Ag4Au2TaNbS8 (P-4m2)

Ag4Au2TaNbS8 was derived from Ag6TaNbS8 (P-4m2; itself a constructed crystal) by replacing 33.3% of the Ag by Au in an ordered pattern.

Method
We optimised the atoms and lattice with plane-wave r2SCAN in our DFT code, keeping the symmetry. We then ran the hybrid HSE06 (VASP) on the result. For comparison we relaxed it with PBEsol (our DFT code).

Computing times, on virtual CPUs of a shared AMD EPYC server
Method | k-points | One run
r2SCAN (our DFT code) | 3×3×4 | 65 s on 1 CPU
PBEsol (our DFT code) | 3×3×4 | 38 s on 1 CPU
r2SCAN-L (VASP) | 3×3×4 | not given
HSE06 (VASP) | 2×2×2 | not given
DD-r2SCANH (VASP) | 2×2×2 | not given
One run is the wall time to compute the 16-atom cell from scratch, at fixed geometry with those k-points, plus any analysis of its bands, orbitals and charges, which differs between methods. One run of DD-r2SCANH (VASP) leaves out the run for its permittivity.

The formation energy's elemental references include the S8 molecule.

Structure
{"space_group": "P-4m2 (No. 115)", "abc_angstrom": [8.613, 8.613, 5.88], "angles": [90, 90, 90], "sites": [["S", "4j", 0, 0.2235, 0.2712], ["S", "4k", 0.5, 0.277, 0.2737], ["Nb", "1d", 0, 0, 0.5], ["Au", "1a", 0, 0, 0], ["Au", "1b", 0.5, 0.5, 0], ["Ag", "4i", 0.2488, 0.2488, 0.5], ["Ta", "1c", 0.5, 0.5, 0.5]]}

Properties
Property | Method and value
Band gap (eV) | r2SCAN gives 1.50, HSE06 gives 2.24, PBEsol gives 1.17
Formation energy (eV/atom) | r2SCAN gives −0.531, PBEsol gives −0.447
Volume per atom (Å³) | r2SCAN gives 27.26, PBEsol gives 25.86
Mean static permittivity | r2SCAN gives 5.6, PBEsol gives 6.2
Bulk modulus (GPa) | PBEsol gives 33
Harmonic-mean electron mass (m_e) | r2SCAN gives 0.429, PBEsol gives 0.384

In r2SCAN the gap is indirect; the conduction edge is mainly Ag s, S s and Au s.

Stability
At 0 K, r2SCAN finds no imaginary vibration at the zone centre.